Relaxed surfaces of RhIn3S6 (Fdd2)

Miller indices refer to the conventional cell with roughly a = 10.3 Å, b = 7.5 Å, c = 22.7 Å. A slab's termination, or an adsorbate's site, needn't be the most stable one. Unless it was free, the lattice is the bulk crystal's, which may come from another functional.

A (100) slab (12 In, 4 Rh and 24 S atoms), relaxed in r2SCAN with the first 20 atoms held:
40
Lattice="7.3404 0 0 -3.6702 11.2026 0 0 0 22.6417" pbc="T T F"
S 7.292 0.002 9.803
S 3.49 3.924 9.938
S 3.631 7.292 9.932
In 1.835 1.741 10.005
Rh 1.835 5.605 10.005
In 5.505 5.582 10.005
In -1.835 9.446 10.005
S 0.18 3.924 10.071
S 0.039 7.292 10.077
S 3.719 0.002 10.206
S 1.883 5.603 12.435
Rh 3.67 0.004 12.637
S 1.875 1.691 12.564
In 0 3.845 12.637
In 0 7.342 12.637
S -1.655 9.526 12.571
In 3.67 11.183 12.637
S 5.466 1.691 12.71
S 1.655 9.526 12.703
S 5.457 5.603 12.839
S 5.433 1.671 6.936
S 2.176 9.575 6.966
S 5.375 5.72 7.163
In 3.829 3.769 7.446
In 3.418 7.346 7.447
S -2.031 9.615 7.43
Rh 0.017 0.061 7.497
S 1.824 1.664 7.455
S 1.748 5.465 7.602
In 0.145 11.13 7.562
S -0.087 11.066 15.04
In 1.98 5.529 15.079
Rh -1.818 5.662 15.144
In 5.253 1.744 15.195
S -0.196 4.013 15.211
S -0.011 7.265 15.187
In 1.994 9.37 15.196
S 7.21 0.119 15.479
S 4.011 3.973 15.676
S 3.598 7.273 15.706

A (100) slab (12 In, 4 Rh and 24 S atoms), relaxed in r2SCAN with the first 20 atoms held:
40
Lattice="7.3404 0 0 -3.6702 11.2026 0 0 0 22.6417" pbc="T T F"
S 5.433 1.671 5.686
S 2.176 9.575 5.716
S 5.375 5.72 5.913
Rh 0.017 0.061 6.247
S 1.824 1.664 6.205
In 3.829 3.769 6.196
In 3.418 7.346 6.197
S -2.031 9.615 6.18
In 0.145 11.13 6.312
S 1.748 5.465 6.352
S 7.292 0.002 8.553
S 3.49 3.924 8.688
S 3.631 7.292 8.682
In 1.835 1.741 8.755
S 0.18 3.924 8.821
Rh 1.835 5.605 8.755
In 5.505 5.582 8.755
S 0.039 7.292 8.827
In -1.835 9.446 8.755
S 3.719 0.002 8.956
S 1.898 5.591 11.224
S -1.581 9.537 11.345
S 1.984 1.715 11.361
S 5.603 1.667 11.416
In 0.007 3.831 11.41
In 0.085 7.413 11.414
S 1.807 9.538 11.395
Rh 0.119 11.174 11.399
S -1.833 5.658 11.763
In 0.204 0.054 11.977
In 2.064 5.525 13.841
S -0.035 11.054 13.774
In 5.207 1.801 13.908
In 1.962 9.294 13.942
S -0.102 4.02 14.024
Rh -1.717 5.683 14.026
S 0.097 7.282 14.003
S 7.143 0.114 14.477
S 4.094 4.001 14.533
S 3.663 7.275 14.515

A (100) slab with H added as an adsorbate (1 H, 12 In, 4 Rh and 24 S atoms, net moment 1 μB), relaxed in r2SCAN with the first 20 atoms held:
41
Lattice="7.3404 0 0 -3.6702 11.2026 0 0 0 22.6417" pbc="T T F"
S 5.433 1.671 5.686
S 2.176 9.575 5.716
S 5.375 5.72 5.913
Rh 0.017 0.061 6.247
S 1.824 1.664 6.205
In 3.829 3.769 6.196
In 3.418 7.346 6.197
S -2.031 9.615 6.18
In 0.145 11.13 6.312
S 1.748 5.465 6.352
S 7.292 0.002 8.553
S 3.49 3.924 8.688
S 3.631 7.292 8.682
In 1.835 1.741 8.755
S 0.18 3.924 8.821
Rh 1.835 5.605 8.755
In 5.505 5.582 8.755
S 0.039 7.292 8.827
In -1.835 9.446 8.755
S 3.719 0.002 8.956
S 1.913 5.604 11.206
S 1.856 1.664 11.35
Rh 3.657 0.04 11.392
In -0.016 3.847 11.401
In 0.053 7.359 11.401
S -1.633 9.537 11.363
S 5.52 1.692 11.47
S 1.678 9.563 11.459
S -1.816 5.643 11.627
In -3.602 11.175 12.003
In 2.339 5.326 13.722
S 3.282 0.13 13.782
In 5.155 1.839 13.942
S 0.16 3.899 13.984
In 1.308 9.529 13.956
S 0.417 7.179 14.091
Rh -1.453 5.602 14.172
S 4.108 7.171 14.305
S 3.177 11.141 14.538
S 4.306 4.01 14.791
H 3.792 7.169 15.617

A (100) slab with H added as an adsorbate (1 H, 12 In, 4 Rh and 24 S atoms, net moment 1 μB), relaxed in r2SCAN with the first 20 atoms held:
41
Lattice="7.3404 0 0 -3.6702 11.2026 0 0 0 22.6417" pbc="T T F"
S 5.433 1.671 5.686
S 2.176 9.575 5.716
S 5.375 5.72 5.913
Rh 0.017 0.061 6.247
S 1.824 1.664 6.205
In 3.829 3.769 6.196
In 3.418 7.346 6.197
S -2.031 9.615 6.18
In 0.145 11.13 6.312
S 1.748 5.465 6.352
S 7.292 0.002 8.553
S 3.49 3.924 8.688
S 3.631 7.292 8.682
In 1.835 1.741 8.755
S 0.18 3.924 8.821
Rh 1.835 5.605 8.755
In 5.505 5.582 8.755
S 0.039 7.292 8.827
In -1.835 9.446 8.755
S 3.719 0.002 8.956
S 1.928 5.608 11.207
S 1.848 1.672 11.347
Rh 3.644 0.045 11.401
In 0.004 3.855 11.405
In 0.06 7.359 11.394
S -1.656 9.543 11.365
S 5.497 1.703 11.466
S 1.666 9.568 11.48
S -1.805 5.636 11.618
In -3.624 11.197 11.996
H 4.084 7.677 13.116
In 2.337 5.34 13.741
S 3.256 0.15 13.786
In 5.138 1.853 13.94
S 0.162 3.91 13.986
In 1.271 9.549 13.984
S 0.393 7.192 14.059
Rh -1.46 5.611 14.157
S 4.096 7.167 14.369
S 3.157 11.156 14.534
S 4.302 4.019 14.8

A (100) slab (12 In, 4 Rh and 24 S atoms), relaxed in r2SCAN with the first 20 atoms held:
40
Lattice="7.3404 0 0 -3.6702 11.2026 0 0 0 22.6417" pbc="T T F"
S 5.433 1.671 5.686
S 2.176 9.575 5.716
S 5.375 5.72 5.913
Rh 0.017 0.061 6.247
S 1.824 1.664 6.205
In 3.829 3.769 6.196
In 3.418 7.346 6.197
S -2.031 9.615 6.18
In 0.145 11.13 6.312
S 1.748 5.465 6.352
S 7.292 0.002 8.553
S 3.49 3.924 8.688
S 3.631 7.292 8.682
In 1.835 1.741 8.755
S 0.18 3.924 8.821
Rh 1.835 5.605 8.755
In 5.505 5.582 8.755
S 0.039 7.292 8.827
In -1.835 9.446 8.755
S 3.719 0.002 8.956
S 1.945 5.609 11.193
S 1.908 1.681 11.342
Rh 3.715 0.04 11.381
S 5.593 1.685 11.433
In 0.08 3.837 11.44
In 0.118 7.391 11.419
S -1.591 9.544 11.351
S 1.734 9.573 11.441
S -1.752 5.638 11.832
In -3.537 11.176 11.989
S 3.382 0.111 13.769
In 2.285 5.505 13.814
In 5.229 1.826 13.912
S 0.198 3.993 14.019
In 1.455 9.528 13.963
Rh -1.543 5.652 14.097
S 0.308 7.298 14.062
S 4.001 7.133 14.402
S 3.289 11.18 14.513
S 4.319 3.986 14.655

A (100) slab (12 In, 4 Rh and 24 S atoms), relaxed in HSE06+D4 with the first 20 atoms held:
40
Lattice="7.3404 0 0 -3.6702 11.2026 0 0 0 22.6417" pbc="T T F"
S 5.433 1.671 5.686
S 2.176 9.575 5.716
S 5.375 5.72 5.913
Rh 0.017 0.061 6.247
S 1.824 1.664 6.205
In 3.829 3.769 6.196
In 3.418 7.346 6.197
S -2.031 9.615 6.18
In 0.145 11.13 6.312
S 1.748 5.465 6.352
S 7.292 0.002 8.553
S 3.49 3.924 8.688
S 3.631 7.292 8.682
In 1.835 1.741 8.755
S 0.18 3.924 8.821
Rh 1.835 5.605 8.755
In 5.505 5.582 8.755
S 0.039 7.292 8.827
In -1.835 9.446 8.755
S 3.719 0.002 8.956
S 1.883 5.583 11.17
S 2.013 1.704 11.322
S 5.615 1.671 11.318
S -1.571 9.55 11.308
S 1.807 9.545 11.315
Rh 0.114 11.173 11.344
In -0.023 3.859 11.358
In 0.101 7.424 11.363
S -1.827 5.689 11.685
In 0.206 0.074 11.878
In 2.068 5.531 13.737
S -0.024 11.024 13.711
In 5.16 1.783 13.783
In 1.989 9.301 13.829
S -0.072 4.051 13.921
Rh -1.697 5.697 13.935
S 0.103 7.308 13.906
S 7.121 0.141 14.353
S 4.125 4.004 14.379
S 3.657 7.271 14.388

A (100) slab with H added as an adsorbate (1 H, 12 In, 4 Rh and 24 S atoms, net moment 1 μB), relaxed in HSE06+D4 with the first 20 atoms held:
41
Lattice="7.3404 0 0 -3.6702 11.2026 0 0 0 22.6417" pbc="T T F"
S 5.433 1.671 5.686
S 2.176 9.575 5.716
S 5.375 5.72 5.913
Rh 0.017 0.061 6.247
S 1.824 1.664 6.205
In 3.829 3.769 6.196
In 3.418 7.346 6.197
S -2.031 9.615 6.18
In 0.145 11.13 6.312
S 1.748 5.465 6.352
S 7.292 0.002 8.553
S 3.49 3.924 8.688
S 3.631 7.292 8.682
In 1.835 1.741 8.755
S 0.18 3.924 8.821
Rh 1.835 5.605 8.755
In 5.505 5.582 8.755
S 0.039 7.292 8.827
In -1.835 9.446 8.755
S 3.719 0.002 8.956
S 1.882 5.613 11.146
Rh 3.649 0.039 11.336
S 1.859 1.639 11.313
S -1.624 9.543 11.324
S 5.517 1.702 11.372
In -0.04 3.865 11.357
In 0.03 7.357 11.361
S 1.677 9.574 11.368
S -1.834 5.642 11.535
In -3.629 11.175 11.893
In 2.401 5.305 13.595
S 3.262 0.125 13.716
In 5.116 1.815 13.816
In 1.283 9.543 13.841
S 0.235 3.917 13.888
S 0.46 7.195 13.98
Rh -1.403 5.602 14.083
S 4.145 7.135 14.18
S 3.145 11.148 14.409
S 4.354 3.996 14.651
H 3.829 7.164 15.49

A (100) slab with H added as an adsorbate (1 H, 12 In, 4 Rh and 24 S atoms, net moment 1 μB), relaxed in HSE06+D4 with the first 20 atoms held:
41
Lattice="7.3404 0 0 -3.6702 11.2026 0 0 0 22.6417" pbc="T T F"
S 5.433 1.671 5.686
S 2.176 9.575 5.716
S 5.375 5.72 5.913
Rh 0.017 0.061 6.247
S 1.824 1.664 6.205
In 3.829 3.769 6.196
In 3.418 7.346 6.197
S -2.031 9.615 6.18
In 0.145 11.13 6.312
S 1.748 5.465 6.352
S 7.292 0.002 8.553
S 3.49 3.924 8.688
S 3.631 7.292 8.682
In 1.835 1.741 8.755
S 0.18 3.924 8.821
Rh 1.835 5.605 8.755
In 5.505 5.582 8.755
S 0.039 7.292 8.827
In -1.835 9.446 8.755
S 3.719 0.002 8.956
S 1.899 5.62 11.151
Rh 3.635 0.045 11.342
S 1.85 1.647 11.311
S -1.642 9.546 11.325
S 5.493 1.709 11.368
In -0.021 3.873 11.357
In 0.036 7.356 11.355
S 1.668 9.581 11.386
S -1.825 5.633 11.525
In -3.648 11.195 11.889
H 4.099 7.664 13.05
In 2.381 5.312 13.616
S 3.234 0.144 13.718
In 5.098 1.825 13.815
S 0.219 3.925 13.889
In 1.248 9.561 13.864
S 0.427 7.211 13.952
Rh -1.428 5.609 14.068
S 4.111 7.122 14.285
S 3.127 11.158 14.402
S 4.337 4 14.652
